LuMgPO (R-3m)

LuMgPO was derived from LuZnPO (R-3m; itself a constructed crystal) by replacing Zn by Mg.

How was it computed?
r2SCAN: meta-GGA DFT (our DFT code), gave the structure
HSE06: hybrid DFT (our DFT code), at the r2SCAN geometry
PBEsol: plane-wave DFT (our DFT code), relaxed for itself
MACE-MPA-0: machine-learned potential, relaxed for itself

Computing times, on virtual CPUs of a shared AMD EPYC server
Method | k-points | One run
r2SCAN (our DFT code) | 8×8×8 | 62 s on 1 CPU
PBEsol (our DFT code) | 8×8×8 | 46 s on 1 CPU
TASK (VASP) | 8×8×8 | not given
HSE06 (our DFT code) | 5×5×5 | 40 s on 2 CPUs
HSE12 (our DFT code) | 5×5×5 | 51 s on 2 CPUs
MACE-MPA-0 | n/a | under 1 s on 1 CPU
One run is the wall time to compute the 8-atom cell from scratch, at fixed geometry with those k-points, plus any analysis of its bands, orbitals and charges, which differs between methods.

The formation energy's elemental references include orthorhombic P.

What does the calculation predict?
Property | r2SCAN | HSE06 | PBEsol | MACE-MPA-0
Band gap (eV) | 2.21 | 2.66 | 1.71 | n/a
Formation energy (eV/atom) | −2.158 | n/a | −1.958 | −2.076
Volume per atom (Å³) | 16.95 | n/a | 16.67 | 16.82
Mean static permittivity | 15.5 | n/a | 16.5 | n/a
Bulk modulus (GPa) | n/a | n/a | 95 | 98
Harmonic-mean electron mass (m_e) | 0.367 | n/a | 0.336 | n/a

In r2SCAN the gap is indirect; the valence edge is mainly P p.

What is known of its stability?
At 0 K, r2SCAN finds no imaginary vibration at the zone centre.

Where are the atoms?
The crystal is trigonal (R-3m). Its primitive cell in POSCAR format:
LuMgPO
1.0
0 0 -3.9602
-3.4296 0 -1.9801
1.1432 9.9814 1.9801
O P Mg Lu
2 2 2 2
Direct
0.1942 0.1942 0.5825
0.8058 0.8058 0.4175
0.3925 0.3925 0.1774
0.6075 0.6075 0.8226
0.3019 0.3019 0.9057
0.6981 0.6981 0.0943
0.1222 0.1222 0.3665
0.8778 0.8778 0.6335

Lu has 4 O at 2.16 to 2.34 and 3 P at 2.96 Å; Mg has 4 P at 2.43 to 2.71 Å.